Relaxed surfaces of GaInSe2 (P3m1)

Miller indices refer to the conventional cell with roughly a = 4.0 Å, c = 9.3 Å. A slab's termination, or an adsorbate's site, needn't be the most stable one. Unless it was free, the lattice is the bulk crystal's, which may come from another functional.

A (0001) slab (2 Ga, 2 In and 4 Se atoms), relaxed in r2SCAN+rVV10 with the first 4 atoms held:
8
Lattice="4.0615 0 0 -2.0307 3.5174 0 0 0 28.6049" pbc="T T F"
In 0 2.345 11.15
Se 0 0 12.421
Ga 0 0 16.184
Se 0 2.345 17.604
Ga 0 0 7.218
Se 0 2.345 8.619
In 0 2.345 20.134
Se 0 0 21.356

A (0001) slab (3 Ga, 3 In and 6 Se atoms), relaxed in r2SCAN+rVV10 with the first 4 atoms held:
12
Lattice="4.0615 0 0 -2.0307 3.5174 0 0 0 37.6188" pbc="T T F"
Ga 0 0 16.184
Se 0 2.345 17.604
In 0 2.345 20.164
Se 0 0 21.435
Ga 0 0 7.14
Se 0 2.345 8.541
In 0 2.345 11.071
Se 0 0 12.298
Ga 0 0 25.302
Se 0 2.345 26.7
In 0 2.345 29.231
Se 0 0 30.453
